Relaxed point defects in Ag2HgSnSe4 (Pmn21)

Each is one defect in a periodic cell, named by the atoms that it adds and removes. Nearby atoms may have rearranged, and its site needn't be the most stable one. Unless it was free, the lattice is the bulk crystal's, which may come from another functional.

One Se vacancy (Ag12Hg6Se23Sn6, charge +2), relaxed in r2SCAN:
47
Lattice="0 7.5029 -7.1014 8.4637 0 -7.1014 -8.4637 -7.5029 -7.1014" pbc="T T T"
Se -0.137 -2.391 -18.903
Ag -2.205 -1.332 -17.614
Se 2.106 -1.256 -15.257
Se 4.264 2.455 -15.327
Se 0.011 2.662 -15.302
Se -0.193 -4.865 -15.199
Se -2.064 -1.136 -15.048
Hg -4.11 -2.75 -14.431
Sn 0.023 -2.471 -14.377
Ag 2.043 1.273 -14.429
Ag -2.032 1.413 -14.192
Hg 4.306 4.882 -14.193
Se 3.883 -2.706 -11.811
Se 0.174 -2.196 -11.805
Se 2.3 1.209 -11.788
Se -4.121 -2.651 -11.687
Se -2.179 -6.348 -11.583
Se -1.991 1.252 -11.601
Se 6.303 1.017 -11.527
Se 4.197 4.892 -11.542
Hg 0.31 2.679 -10.877
Sn -4.26 -5.037 -10.795
Hg -0.637 -4.404 -10.777
Sn 4.307 2.464 -10.784
Ag -2.058 -1.281 -10.681
Ag -6.363 -2.001 -10.614
Ag 2.085 6.231 -10.609
Ag 2.236 -1.095 -10.478
Sn -3.282 3.105 -10.489
Se -4.229 -5.158 -8.212
Se 4.13 2.297 -8.23
Se -0.071 2.569 -8.163
Se -2.002 -1.155 -8.074
Se 6.403 -1.235 -8.107
Se 2.105 6.179 -7.99
Ag -6.545 -6.273 -7.927
Se 2.127 -1.198 -7.923
Hg -4.095 -2.631 -7.424
Sn -0.007 4.945 -7.263
Sn 0.036 -2.477 -7.218
Ag 6.24 1.243 -7.085
Ag 1.942 1.326 -7.077
Ag -2.151 1.335 -7.007
Se -0.062 -2.34 -4.65
Se 2.121 1.222 -4.479
Hg -0.109 2.643 -3.749
Ag -2.434 -1.602 -3.581

One Se vacancy (Ag12Hg6Se23Sn6, charge -2), loosely relaxed in r2SCAN:
47
Lattice="0 7.5029 -7.1014 8.4637 0 -7.1014 -8.4637 -7.5029 -7.1014" pbc="T T T"
Hg 0.891 1.395 -18.975
Se -0.105 -2.207 -18.858
Ag -2.343 -1.114 -17.725
Se 0.053 2.72 -15.524
Se 4.242 2.359 -15.315
Se -0.21 -4.736 -15.24
Se -2.061 -1.082 -15.091
Se 2.059 -1.142 -15.109
Hg 4.165 4.817 -14.494
Hg -4.095 -2.615 -14.258
Sn -0.012 -2.386 -14.199
Ag -1.84 1.534 -14.186
Ag 1.974 1.516 -14.213
Se 0.01 -2.795 -11.724
Se 4.23 4.893 -11.685
Se -4.165 -2.533 -11.551
Se 2.154 1.223 -11.583
Se 6.289 1.22 -11.578
Se -2.101 1.264 -11.602
Se -2.149 -6.147 -11.472
Se 4.231 -2.724 -11.5
Sn -4.544 2.159 -10.896
Hg -0.062 2.706 -10.866
Ag 2.023 -1.385 -10.785
Sn 4.209 2.514 -10.783
Sn -4.224 -4.968 -10.697
Ag -1.861 -1.219 -10.734
Ag 2.225 6.266 -10.633
Ag -6.376 -1.67 -10.527
Se 4.156 2.436 -8.195
Se -4.244 -5.098 -8.107
Se -2.06 -1.228 -8.065
Se 2.049 -1.154 -8.087
Se -0.016 2.681 -8.068
Se 6.388 -1.145 -8.049
Se 2.101 6.283 -7.992
Ag -6.563 -6.15 -7.5
Sn 0.021 -2.543 -7.29
Sn -0.022 5.069 -7.218
Ag -2.096 1.283 -7.126
Ag 2.006 1.316 -7.052
Hg -4.209 -2.601 -7.024
Ag 6.242 1.331 -6.975
Se 0.081 -2.306 -4.704
Se 2.1 1.318 -4.415
Hg -0.088 2.795 -3.721
Ag -2.141 -1.345 -3.593

One Se vacancy (Ag12Hg6Se23Sn6, charge +1, atomic moments summing to 0.7 μB), relaxed in r2SCAN:
47
Lattice="0 7.5029 -7.1014 8.4637 0 -7.1014 -8.4637 -7.5029 -7.1014" pbc="T T T"
Se -0.125 -2.374 -18.916
Ag -2.207 -1.335 -17.634
Se 2.086 -1.274 -15.266
Se 4.154 2.36 -15.338
Se -0.014 2.675 -15.293
Se -0.194 -4.891 -15.197
Se -2.067 -1.146 -15.066
Hg -4.117 -2.738 -14.429
Sn 0.015 -2.489 -14.381
Ag 1.975 1.231 -14.385
Ag -2.046 1.419 -14.184
Hg 4.281 4.745 -14.241
Se 3.928 -2.74 -11.756
Se 0.195 -2.237 -11.82
Se 2.318 1.181 -11.759
Se -4.111 -2.653 -11.69
Se -2.195 -6.343 -11.582
Se 6.311 1.105 -11.567
Se -2.045 1.199 -11.62
Se 4.188 4.91 -11.567
Hg 0.231 2.578 -10.995
Sn -4.269 -5.031 -10.782
Hg -0.65 -4.402 -10.757
Sn 4.296 2.495 -10.79
Ag -2.029 -1.298 -10.687
Ag -6.353 -2.004 -10.621
Ag 2.087 6.225 -10.604
Ag 2.278 -1.137 -10.483
Sn -2.996 3.236 -10.315
Se -4.22 -5.107 -8.211
Se 4.126 2.31 -8.234
Se -0.047 2.579 -8.185
Se 6.362 -1.234 -8.08
Se -2.014 -1.14 -8.081
Se 2.089 6.189 -7.984
Ag -6.51 -6.254 -7.931
Se 2.132 -1.216 -7.927
Hg -4.099 -2.582 -7.263
Sn -0.037 4.951 -7.283
Sn 0.021 -2.456 -7.222
Ag 6.228 1.233 -7.088
Ag 1.941 1.304 -7.089
Ag -2.176 1.381 -7.067
Se -0.042 -2.362 -4.656
Se 2.118 1.224 -4.48
Hg -0.093 2.665 -3.743
Ag -2.388 -1.45 -3.631

One Se vacancy (Ag12Hg6Se23Sn6, charge -1, atomic moments summing to 0.7 μB), loosely relaxed in r2SCAN:
47
Lattice="0 7.5029 -7.1014 8.4637 0 -7.1014 -8.4637 -7.5029 -7.1014" pbc="T T T"
Se -0.089 -2.244 -18.851
Hg 1.134 1.814 -18.791
Ag -2.334 -1.206 -17.732
Se 0.037 2.711 -15.542
Se 4.219 2.363 -15.344
Se -0.224 -4.763 -15.208
Se -2.06 -1.08 -15.097
Se 2.058 -1.15 -15.118
Hg 4.162 4.849 -14.464
Hg -4.083 -2.63 -14.29
Sn -0.016 -2.393 -14.227
Ag -1.882 1.545 -14.225
Ag 1.956 1.5 -14.23
Se -0.034 -2.755 -11.738
Se 4.177 4.885 -11.682
Se -4.15 -2.589 -11.573
Se 4.209 -2.623 -11.584
Se 2.12 1.207 -11.606
Se 6.281 1.23 -11.587
Se -2.18 1.273 -11.636
Se -2.052 -6.216 -11.457
Sn -4.447 2.376 -10.865
Ag 1.977 -1.382 -10.767
Sn 4.185 2.502 -10.783
Hg -0.055 2.697 -10.835
Sn -4.139 -5.008 -10.713
Ag -1.946 -1.21 -10.723
Ag 2.187 6.279 -10.598
Ag -6.347 -1.774 -10.505
Se 4.153 2.418 -8.198
Se -4.271 -5.135 -8.124
Se -2.055 -1.229 -8.065
Se 2.035 -1.172 -8.092
Se 6.38 -1.165 -8.056
Se -0.022 2.647 -8.073
Se 2.092 6.283 -7.95
Ag -6.609 -6.166 -7.432
Sn 0.018 -2.56 -7.286
Hg -4.201 -2.624 -7.154
Sn -0.034 5.042 -7.215
Ag -2.11 1.278 -7.131
Ag 2.014 1.295 -7.058
Ag 6.205 1.3 -6.942
Se 0.059 -2.34 -4.699
Se 2.17 1.302 -4.425
Hg -0.04 2.749 -3.708
Ag -2.136 -1.323 -3.601

One Ag vacancy (Ag11Hg6Se24Sn6, charge -1), relaxed in r2SCAN:
47
Lattice="0 7.5029 -7.1014 8.4637 0 -7.1014 -8.4637 -7.5029 -7.1014" pbc="T T T"
Se 0.034 -2.404 -18.87
Ag -2.124 -1.317 -17.769
Se 4.2 2.372 -15.312
Se 2.057 -1.219 -15.155
Se -0.045 2.594 -15.233
Se 0.274 -4.935 -15.1
Se -2.089 -1.205 -15.141
Hg -4.3 -2.657 -14.43
Sn -0.014 -2.523 -14.363
Hg 4.275 4.869 -14.387
Ag -2.236 1.414 -14.279
Ag 2.012 1.291 -14.222
Se -0.015 -2.369 -11.786
Se -6.228 1.256 -11.814
Se -4.275 -2.63 -11.668
Se -2.146 -6.289 -11.619
Se -2.17 1.21 -11.626
Se 2.184 1.227 -11.592
Se 6.342 1.213 -11.574
Se 4.219 4.892 -11.648
Hg 0.109 -4.899 -10.914
Hg -0.03 2.668 -10.855
Sn -4.209 -5.006 -10.752
Sn -4.256 2.491 -10.794
Sn 4.262 2.498 -10.782
Ag -2.19 -1.325 -10.685
Ag 2.172 -1.313 -10.714
Ag -6.3 -1.153 -10.702
Ag 2.178 6.239 -10.586
Se -4.49 -5.253 -8.216
Se 4.279 2.322 -8.213
Se 2.053 -1.243 -8.077
Se -0.014 2.569 -8.118
Se -2.103 -1.242 -8.049
Se 6.435 -1.2 -8.026
Se 2.042 6.352 -7.984
Hg -4.243 -2.788 -7.348
Sn -0.014 -2.522 -7.254
Ag 6.542 1.417 -7.158
Sn 0.041 4.966 -7.239
Ag -2.116 1.304 -7.098
Ag 2.073 1.295 -7.129
Se 0.041 -2.353 -4.684
Se -4.21 -2.623 -4.584
Se 2.187 1.225 -4.517
Hg 0.029 2.672 -3.557
Ag -2.142 -1.33 -3.548

One Hg vacancy (Ag12Hg5Se24Sn6, charge -2), loosely relaxed in r2SCAN:
47
Lattice="0 7.5029 -7.1014 8.4637 0 -7.1014 -8.4637 -7.5029 -7.1014" pbc="T T T"
Se 0.003 -2.341 -18.865
Se 2.006 1.376 -18.598
Ag -2.196 -1.164 -17.82
Se 0.022 2.704 -15.509
Se 4.201 2.33 -15.334
Se -0.011 -4.88 -15.172
Se -2.024 -1.188 -15.157
Se 2.033 -1.227 -15.158
Hg 4.209 4.835 -14.473
Hg -4.14 -2.597 -14.276
Ag -1.914 1.446 -14.288
Ag 1.877 1.354 -14.274
Sn 0.003 -2.498 -14.192
Se -0.004 -2.857 -11.712
Se 4.253 4.868 -11.697
Se -4.243 -2.61 -11.58
Se 4.231 -2.623 -11.646
Se -2.165 1.184 -11.643
Se 2.171 1.178 -11.625
Se 6.32 1.217 -11.582
Se -2.042 -6.173 -11.513
Hg -0.035 2.644 -10.889
Sn -4.159 -5.052 -10.794
Ag 1.954 -1.403 -10.783
Sn -4.296 2.447 -10.833
Sn 4.227 2.489 -10.791
Ag -1.947 -1.393 -10.749
Ag -6.275 -1.12 -10.745
Ag 2.234 6.238 -10.668
Se -4.258 -5.182 -8.207
Se 4.228 2.409 -8.215
Se -2.06 -1.232 -8.074
Se 2.043 -1.216 -8.096
Se -0.005 2.614 -8.112
Se 6.408 -1.188 -8.04
Se 2.076 6.286 -8.031
Hg -4.255 -2.674 -7.295
Sn -0.002 -2.579 -7.279
Sn 0.008 5.003 -7.222
Ag -2.101 1.291 -7.118
Ag 2.068 1.286 -7.126
Ag -6.41 -6.172 -6.987
Ag 6.351 1.361 -7.001
Se 0.058 -2.363 -4.689
Se 2.155 1.249 -4.493
Ag -2.137 -1.342 -3.575
Hg 0.015 2.717 -3.62

One Hg vacancy (Ag12Hg5Se24Sn6, charge -1, atomic moments summing to 0.8 μB), relaxed in r2SCAN:
47
Lattice="0 7.5029 -7.1014 8.4637 0 -7.1014 -8.4637 -7.5029 -7.1014" pbc="T T T"
Se 0.026 -2.351 -18.86
Se 2.059 1.339 -18.627
Ag -2.176 -1.211 -17.826
Se -0.009 2.671 -15.428
Se 4.207 2.336 -15.325
Se -0.006 -4.884 -15.167
Se -2.049 -1.189 -15.176
Se 2.047 -1.209 -15.167
Hg 4.222 4.837 -14.444
Hg -4.186 -2.61 -14.309
Ag -1.964 1.4 -14.265
Ag 1.923 1.362 -14.282
Sn -0.005 -2.482 -14.24
Se 0.036 -2.691 -11.728
Se 4.215 -2.637 -11.655
Se 4.24 4.876 -11.682
Se -4.23 -2.615 -11.594
Se -2.136 1.188 -11.625
Se 2.168 1.201 -11.637
Se 6.302 1.208 -11.587
Se -2.072 -6.216 -11.535
Hg -0.015 2.658 -10.853
Sn -4.176 -5.061 -10.799
Ag -1.987 -1.366 -10.756
Ag 2.032 -1.332 -10.753
Sn -4.267 2.437 -10.821
Sn 4.226 2.493 -10.78
Ag -6.27 -1.146 -10.733
Ag 2.198 6.238 -10.681
Se -4.248 -5.164 -8.205
Se 4.231 2.394 -8.208
Se -2.047 -1.221 -8.087
Se 2.045 -1.229 -8.085
Se -0.005 2.606 -8.101
Se 6.405 -1.199 -8.047
Se 2.063 6.287 -8.047
Hg -4.228 -2.648 -7.299
Sn -0.006 -2.577 -7.248
Sn 0.003 4.997 -7.223
Ag -2.1 1.294 -7.117
Ag 2.068 1.28 -7.133
Ag -6.392 -6.193 -7.014
Ag 6.359 1.332 -7.018
Se 0.023 -2.356 -4.664
Se 2.14 1.251 -4.498
Ag -2.17 -1.333 -3.569
Hg -0.014 2.688 -3.644

One Sn vacancy (Ag12Hg6Se24Sn5, charge -4), relaxed in r2SCAN:
47
Lattice="0 7.5029 -7.1014 8.4637 0 -7.1014 -8.4637 -7.5029 -7.1014" pbc="T T T"
Se 0.016 -2.383 -18.867
Se 2.176 1.23 -18.748
Ag -2.202 -1.304 -17.789
Se -0.018 -4.878 -15.262
Se 4.215 2.404 -15.319
Se 2.119 -1.291 -15.141
Se -2.039 -1.222 -15.15
Se 0.025 2.896 -15.024
Hg 3.91 5.003 -14.595
Hg -4.195 -2.658 -14.367
Sn 0.041 -2.509 -14.28
Ag 1.901 1.287 -14.326
Ag -1.864 1.357 -14.281
Se 0.029 -2.46 -11.751
Se 4.184 -2.617 -11.658
Se 4.193 4.895 -11.689
Se -2.162 -6.272 -11.625
Se -4.168 -2.616 -11.636
Se 6.254 1.14 -11.602
Se -2.164 1.213 -11.615
Se 2.142 1.262 -11.631
Sn -4.229 -5.019 -10.757
Sn -4.213 2.503 -10.787
Sn 4.204 2.514 -10.835
Hg -0.061 2.967 -10.819
Ag -6.267 -1.276 -10.677
Ag 1.953 6.097 -10.705
Ag -2.078 -1.268 -10.518
Ag 2.181 -1.23 -10.516
Hg 0.042 -4.952 -10.408
Se -4.172 -5.128 -8.202
Se 4.178 2.381 -8.238
Se 2.075 6.293 -8.053
Se -1.739 -1.325 -7.988
Se 1.744 -1.308 -7.991
Se 6.373 -1.219 -8.021
Se -0.061 2.606 -8.045
Hg -3.895 -2.484 -7.35
Ag 2.003 1.13 -7.283
Sn -0.015 5.012 -7.252
Ag -6.378 -6.139 -7.176
Ag -2.182 1.095 -7.204
Ag 6.348 1.322 -7.154
Se -0.027 -2.331 -4.949
Se 2.205 1.189 -4.553
Hg -0.028 2.568 -3.849
Ag -1.992 -1.488 -3.536

One Sn vacancy (Ag12Hg6Se24Sn5, charge -2, atomic moments summing to 1.5 μB), relaxed in r2SCAN:
47
Lattice="0 7.5029 -7.1014 8.4637 0 -7.1014 -8.4637 -7.5029 -7.1014" pbc="T T T"
Se 0.025 -2.389 -18.871
Se 2.136 1.26 -18.699
Ag -2.195 -1.304 -17.819
Se 4.234 2.411 -15.3
Se 0.01 -4.898 -15.243
Se -2.033 -1.229 -15.183
Se 2.087 -1.245 -15.15
Se -0.072 2.817 -14.995
Hg 4.025 5.005 -14.51
Hg -4.2 -2.665 -14.359
Ag 1.933 1.33 -14.359
Sn 0.035 -2.523 -14.301
Ag -2.027 1.289 -14.248
Se -0.03 -2.419 -11.756
Se 4.194 4.886 -11.679
Se -2.135 -6.266 -11.606
Se -4.176 -2.616 -11.644
Se 4.17 -2.608 -11.646
Se 6.272 1.15 -11.632
Se -2.137 1.243 -11.592
Se 2.125 1.254 -11.635
Sn -4.23 -5.023 -10.771
Sn -4.22 2.498 -10.774
Sn 4.217 2.489 -10.833
Hg 0.025 2.973 -10.784
Ag -6.263 -1.265 -10.692
Ag 1.96 6.07 -10.701
Ag 2.113 -1.23 -10.608
Ag -2.14 -1.222 -10.494
Hg 0 -4.838 -10.445
Se -4.217 -5.08 -8.21
Se 4.211 2.357 -8.239
Se 6.421 -1.234 -8.074
Se -0.024 2.565 -8.067
Se 2.08 6.28 -8.07
Se -1.738 -1.369 -7.983
Se 1.844 -1.316 -8.036
Hg -3.956 -2.434 -7.376
Ag -2.154 1.077 -7.227
Ag 2.08 1.128 -7.22
Sn 0.013 4.975 -7.242
Ag -6.359 -6.176 -7.126
Ag 6.39 1.297 -7.137
Se -0.028 -2.32 -4.948
Se 2.193 1.172 -4.531
Hg -0.021 2.586 -3.809
Ag -2.076 -1.459 -3.603

One Sn vacancy (Ag12Hg6Se24Sn5, charge -3, atomic moments summing to 0.7 μB), relaxed in r2SCAN:
47
Lattice="0 7.5029 -7.1014 8.4637 0 -7.1014 -8.4637 -7.5029 -7.1014" pbc="T T T"
Se 0.012 -2.381 -18.859
Se 2.169 1.238 -18.733
Ag -2.218 -1.308 -17.804
Se -0.006 -4.891 -15.26
Se 4.232 2.395 -15.312
Se -2.039 -1.213 -15.162
Se 2.102 -1.267 -15.139
Se 0.029 2.888 -15.016
Hg 3.98 4.979 -14.548
Hg -4.203 -2.657 -14.367
Sn 0.034 -2.518 -14.301
Ag 1.938 1.305 -14.327
Ag -1.918 1.357 -14.268
Se -0.003 -2.457 -11.765
Se 4.167 4.886 -11.676
Se -2.146 -6.273 -11.614
Se -4.176 -2.615 -11.643
Se 4.209 -2.614 -11.641
Se 6.254 1.132 -11.594
Se -2.128 1.235 -11.606
Se 2.117 1.265 -11.619
Sn -4.224 -5.021 -10.766
Sn -4.208 2.495 -10.787
Sn 4.202 2.497 -10.825
Hg -0.037 3.014 -10.792
Ag -6.268 -1.273 -10.676
Ag 1.932 6.107 -10.702
Ag 2.132 -1.236 -10.614
Ag -2.11 -1.254 -10.524
Hg 0.027 -4.906 -10.429
Se -4.185 -5.106 -8.21
Se 4.179 2.361 -8.224
Se 1.819 -1.318 -8.058
Se -0.067 2.579 -8.051
Se 2.064 6.28 -8.056
Se -1.749 -1.342 -7.999
Se 6.379 -1.233 -8.026
Hg -3.922 -2.461 -7.341
Ag -6.368 -6.154 -7.163
Ag -2.182 1.067 -7.184
Ag 2.02 1.137 -7.249
Sn -0.01 4.987 -7.236
Ag 6.37 1.319 -7.147
Se -0.02 -2.316 -4.989
Se 2.195 1.185 -4.539
Hg -0.039 2.579 -3.842
Ag -1.972 -1.483 -3.544

One Sn vacancy (Ag12Hg6Se24Sn5, charge -1, atomic moments summing to 0.7 μB), relaxed in r2SCAN:
47
Lattice="0 7.5029 -7.1014 8.4637 0 -7.1014 -8.4637 -7.5029 -7.1014" pbc="T T T"
Se 0.018 -2.388 -18.865
Se 2.125 1.266 -18.694
Ag -2.207 -1.301 -17.826
Se 4.245 2.404 -15.294
Se 0.023 -4.905 -15.232
Se -2.04 -1.226 -15.191
Se 2.072 -1.232 -15.153
Se -0.061 2.831 -14.98
Hg 4.051 5.004 -14.505
Hg -4.212 -2.658 -14.355
Ag 1.949 1.34 -14.384
Sn 0.026 -2.524 -14.299
Ag -2.012 1.283 -14.266
Se -0.016 -2.419 -11.745
Se 4.187 4.882 -11.68
Se -2.134 -6.27 -11.607
Se -4.189 -2.621 -11.644
Se 4.177 -2.611 -11.646
Se -2.122 1.242 -11.604
Se 6.269 1.155 -11.628
Se 2.121 1.254 -11.645
Sn -4.232 -5.031 -10.768
Sn -4.221 2.488 -10.774
Sn 4.21 2.483 -10.822
Hg 0.03 2.953 -10.774
Ag -6.267 -1.253 -10.696
Ag 1.98 6.102 -10.716
Ag 2.111 -1.217 -10.614
Ag -2.163 -1.214 -10.521
Hg -0.033 -4.83 -10.435
Se -4.213 -5.07 -8.203
Se 4.22 2.356 -8.226
Se 6.42 -1.237 -8.078
Se -0.011 2.545 -8.066
Se 2.066 6.269 -8.081
Se -1.755 -1.365 -8.006
Se 1.863 -1.335 -8.047
Hg -3.979 -2.415 -7.372
Ag -2.138 1.076 -7.214
Ag 2.109 1.11 -7.228
Sn 0.006 4.96 -7.233
Ag -6.341 -6.2 -7.122
Ag 6.406 1.291 -7.138
Se -0.035 -2.318 -4.912
Se 2.179 1.178 -4.543
Hg -0.031 2.594 -3.789
Ag -2.092 -1.44 -3.605

One interstitial Se atom (Ag12Hg6Se25Sn6, charge -2), loosely relaxed in r2SCAN:
49
Lattice="0 7.5029 -7.1014 8.4637 0 -7.1014 -8.4637 -7.5029 -7.1014" pbc="T T T"
Se -0.052 -0.009 -20.236
Ag -1.666 -1.137 -17.893
Se -0.061 2.679 -15.389
Se 6.256 5.836 -15.423
Se -2.115 -0.982 -15.239
Se 2.044 -0.934 -15.228
Se 4.255 2.232 -15.24
Se -0.009 -4.7 -14.903
Sn -0.023 -2.219 -14.431
Hg -4.076 -2.657 -14.291
Hg 4.116 4.714 -14.292
Ag -2.162 1.549 -14.216
Ag 1.934 1.543 -14.152
Se -0.038 -2.208 -11.822
Se -2.357 -6.1 -11.634
Se 4.116 -2.513 -11.625
Se -4.398 -2.422 -11.613
Se -6.15 1.338 -11.625
Se -2.099 1.349 -11.589
Se 2.164 1.363 -11.563
Se 4.583 4.844 -11.643
Se 6.248 0.998 -11.542
Hg -0.01 -4.808 -11.16
Ag 2.469 6.163 -10.929
Ag -6.69 -1.216 -10.772
Sn -4.335 -4.831 -10.681
Ag -2.233 -1.212 -10.695
Sn 4.308 2.476 -10.73
Sn -4.17 2.608 -10.689
Ag 2.075 -1.137 -10.637
Hg -0.024 2.776 -10.559
Se 2.208 5.897 -8.33
Se 4.367 2.315 -8.156
Se -4.433 -5.017 -8.106
Se -2.132 -1.176 -8.036
Se 2.054 -1.205 -8.015
Se 0.079 2.62 -7.973
Ag 6.379 0.868 -7.462
Ag -6.36 -6.624 -7.327
Sn -0.052 -2.491 -7.317
Hg -4.41 -2.514 -7.233
Sn 0.009 5.125 -7.065
Ag -1.961 1.367 -7.028
Ag 2.138 1.352 -7.049
Se 0.208 -2.396 -4.765
Se 0.036 4.472 -4.536
Se 2.18 1.19 -4.422
Ag -2.022 -1.601 -3.796
Hg -0.093 2.159 -3.262

One interstitial Se atom (Ag12Hg6Se25Sn6, charge -1, atomic moments summing to 0.7 μB), loosely relaxed in r2SCAN:
49
Lattice="0 7.5029 -7.1014 8.4637 0 -7.1014 -8.4637 -7.5029 -7.1014" pbc="T T T"
Se -0.017 0.075 -20.379
Se 2.241 1.311 -18.704
Ag -1.841 -1.155 -17.87
Se 4.268 2.242 -15.279
Se -0.046 2.662 -15.322
Se -2.091 -1.022 -15.218
Se 2.079 -0.998 -15.225
Se -0.044 -4.713 -14.978
Sn 0.004 -2.252 -14.417
Hg -4.031 -2.681 -14.316
Hg 4.07 4.696 -14.316
Ag -2.125 1.478 -14.195
Ag 1.988 1.484 -14.177
Se -0.026 -2.209 -11.815
Se -2.285 -6.148 -11.611
Se 4.117 -2.581 -11.65
Se -4.314 -2.538 -11.621
Se 6.271 1.042 -11.57
Se -2.112 1.276 -11.579
Se 2.177 1.303 -11.58
Se 4.466 4.845 -11.649
Hg -0.005 -4.732 -11.026
Ag -6.498 -1.236 -10.77
Sn 4.3 2.47 -10.759
Ag 2.375 6.156 -10.826
Sn -4.328 -4.928 -10.708
Ag -2.216 -1.255 -10.655
Sn -4.181 2.548 -10.732
Hg -0.006 2.727 -10.682
Ag 2.112 -1.185 -10.632
Se 6.223 -1.57 -8.233
Se 4.329 2.318 -8.182
Se 2.267 6.016 -8.217
Se -4.364 -5.061 -8.125
Se -2.118 -1.191 -8.025
Se 2.039 -1.2 -8.013
Se 0.068 2.661 -8.027
Ag -6.387 -6.439 -7.294
Hg -4.363 -2.549 -7.258
Sn -0.044 -2.49 -7.268
Ag 6.325 0.932 -7.346
Ag -1.974 1.348 -7.064
Ag 2.114 1.355 -7.078
Sn 0.028 5.121 -7.109
Se 0.123 -2.37 -4.711
Se 2.162 1.181 -4.455
Se 0.026 4.673 -4.529
Ag -2.124 -1.524 -3.717
Hg -0.078 2.322 -3.408

One interstitial Hg atom (Ag12Hg7Se24Sn6, charge +2), loosely relaxed in r2SCAN:
49
Lattice="0 7.5029 -7.1014 8.4637 0 -7.1014 -8.4637 -7.5029 -7.1014" pbc="T T T"
Se -0.07 -2.266 -18.92
Ag -2.314 -1.336 -17.868
Se 0.157 -4.793 -15.298
Se 2.179 -1.226 -15.255
Se -2.072 -1.127 -15.268
Se 4.345 2.406 -15.331
Se 0.326 2.612 -14.951
Hg -4.216 -2.652 -14.535
Sn 0.025 -2.38 -14.529
Hg 4.311 4.907 -14.428
Ag -1.98 1.349 -14.19
Ag 2.409 1.124 -14.119
Se -0.1 -2.131 -11.931
Se -2.411 -6.315 -11.78
Se -4.214 -2.589 -11.773
Se 4.112 4.856 -11.719
Hg 1.18 -4.237 -11.601
Se -5.989 1.14 -11.631
Se -1.929 1.132 -11.593
Se 2.242 1.151 -11.552
Se 6.317 1.197 -11.617
Sn -4.445 -4.939 -10.858
Hg 0.166 2.715 -10.853
Sn -3.915 2.477 -10.769
Sn 4.275 2.505 -10.8
Ag -6.32 -1.456 -10.733
Ag 2.207 -1.401 -10.689
Ag -2.284 -1.339 -10.552
Ag 2.161 6.266 -10.64
Hg -1.065 -5.418 -9.854
Se -4.157 -5.165 -8.29
Se 4.274 2.357 -8.229
Se 2.11 -1.192 -8.084
Se 0.065 2.647 -8.142
Se -2.037 -1.183 -7.997
Se 6.435 -1.126 -8.028
Se 2.094 6.336 -8.043
Hg -4.161 -2.708 -7.314
Ag 6.557 1.45 -7.298
Sn 0.027 5.031 -7.279
Ag -6.345 -6.169 -7.154
Sn 0.052 -2.391 -7.172
Ag 2.095 1.315 -7.161
Ag -1.995 1.381 -7.107
Se -4.156 -2.663 -4.589
Se 0.006 -2.311 -4.622
Se 2.028 1.23 -4.549
Hg -0.1 2.761 -3.863
Ag -2.152 -1.274 -3.511

One interstitial Sn atom (Ag12Hg6Se24Sn7, charge +4), loosely relaxed in r2SCAN:
49
Lattice="0 7.5029 -7.1014 8.4637 0 -7.1014 -8.4637 -7.5029 -7.1014" pbc="T T T"
Se 0.012 -2.323 -18.789
Se 2.148 1.172 -18.481
Ag -2.258 -1.384 -17.867
Se -0.155 -4.899 -15.275
Se -2.382 -1.023 -15.261
Se 4.194 2.171 -15.182
Se 1.856 -1.44 -15.056
Se -0.025 2.59 -15.078
Hg -4.502 -2.554 -14.505
Sn -0.495 -2.469 -14.509
Hg 4.289 4.676 -14.318
Ag 1.987 1.1 -14.177
Ag -2.214 1.427 -14.136
Sn 2.309 -3.427 -13.257
Se 0.068 -2.545 -11.893
Se -2.231 -6.369 -11.668
Se -4.189 -2.633 -11.733
Se -2.128 1.133 -11.558
Se 2.136 1.156 -11.57
Se 4.093 4.861 -11.639
Se 6.222 1.165 -11.545
Sn -4.322 -5.067 -10.978
Hg 0.001 2.627 -10.864
Ag -2.185 -1.387 -10.658
Ag 2.29 -1.33 -10.679
Sn 4.164 2.493 -10.745
Hg -0.245 -4.965 -10.62
Ag -6.188 -1.436 -10.561
Sn -4.147 2.366 -10.61
Ag 2.111 6.249 -10.603
Se -4.366 -5.142 -8.324
Se 4.102 2.443 -8.164
Hg -3.172 -2.951 -8.073
Se 2.266 -1.26 -8.07
Se -1.669 -0.994 -8.093
Se 0.042 2.723 -8.12
Se 6.295 -1.236 -8.004
Se 1.9 6.532 -7.996
Sn 0.257 -2.494 -7.178
Ag 1.973 1.23 -7.191
Ag 6.25 1.333 -7.197
Sn -0.065 5.076 -7.16
Ag -1.989 1.612 -6.961
Ag -6.633 -6.074 -6.847
Se -4.099 -2.753 -4.607
Se 0.006 -2.377 -4.628
Se 2.058 1.179 -4.562
Hg -0.088 2.651 -3.88
Ag -2.055 -1.296 -3.471

One interstitial Sn atom (Ag12Hg6Se24Sn7, charge +2), loosely relaxed in r2SCAN:
49
Lattice="0 7.5029 -7.1014 8.4637 0 -7.1014 -8.4637 -7.5029 -7.1014" pbc="T T T"
Se -0.177 -2.34 -18.863
Se 2.15 1.156 -18.611
Ag -2.266 -1.256 -17.618
Se -0.004 -4.924 -15.195
Se 2.02 -1.289 -15.198
Se 4.189 2.385 -15.236
Se -0.061 2.597 -15.18
Se -2.076 -1.208 -15.043
Hg -4.226 -2.633 -14.276
Sn -0.036 -2.548 -14.281
Hg 4.287 4.945 -14.333
Ag 1.947 1.265 -14.23
Ag -2.077 1.306 -14.107
Sn 4.302 -0.069 -13.01
Se 0.082 -2.349 -11.727
Se -2.076 -6.332 -11.617
Se -4.258 -2.665 -11.568
Se 4.188 4.991 -11.63
Se -2.179 1.117 -11.505
Se 6.286 1.325 -11.546
Se 2.147 1.355 -11.517
Sn -4.154 -5.088 -10.82
Hg 0.013 -4.824 -10.829
Hg -0.362 2.88 -10.761
Ag -6.405 -1.398 -10.748
Ag 2.267 -1.213 -10.685
Sn -4.252 2.412 -10.717
Sn 4.223 2.663 -10.664
Ag -2.133 -1.444 -10.648
Ag 2.161 6.227 -10.516
Se -4.256 -5.376 -8.25
Se 2.073 -1.255 -8.067
Se 6.428 -1.239 -8.106
Se 4.239 2.395 -8.136
Se 0.13 2.596 -8.118
Se -2.072 -1.254 -8.019
Se 2.071 6.288 -7.938
Hg -4.284 -2.904 -7.573
Sn 0.028 -2.529 -7.201
Ag -1.974 1.447 -7.186
Sn 0.011 4.976 -7.215
Ag 2.121 1.206 -7.116
Ag 6.374 1.258 -7.131
Ag -6.461 -6.209 -7.01
Se -4.26 -2.716 -4.623
Se 0.021 -2.247 -4.644
Se 2.218 1.155 -4.514
Ag -2.261 -1.287 -3.615
Hg 0.498 2.907 -3.592
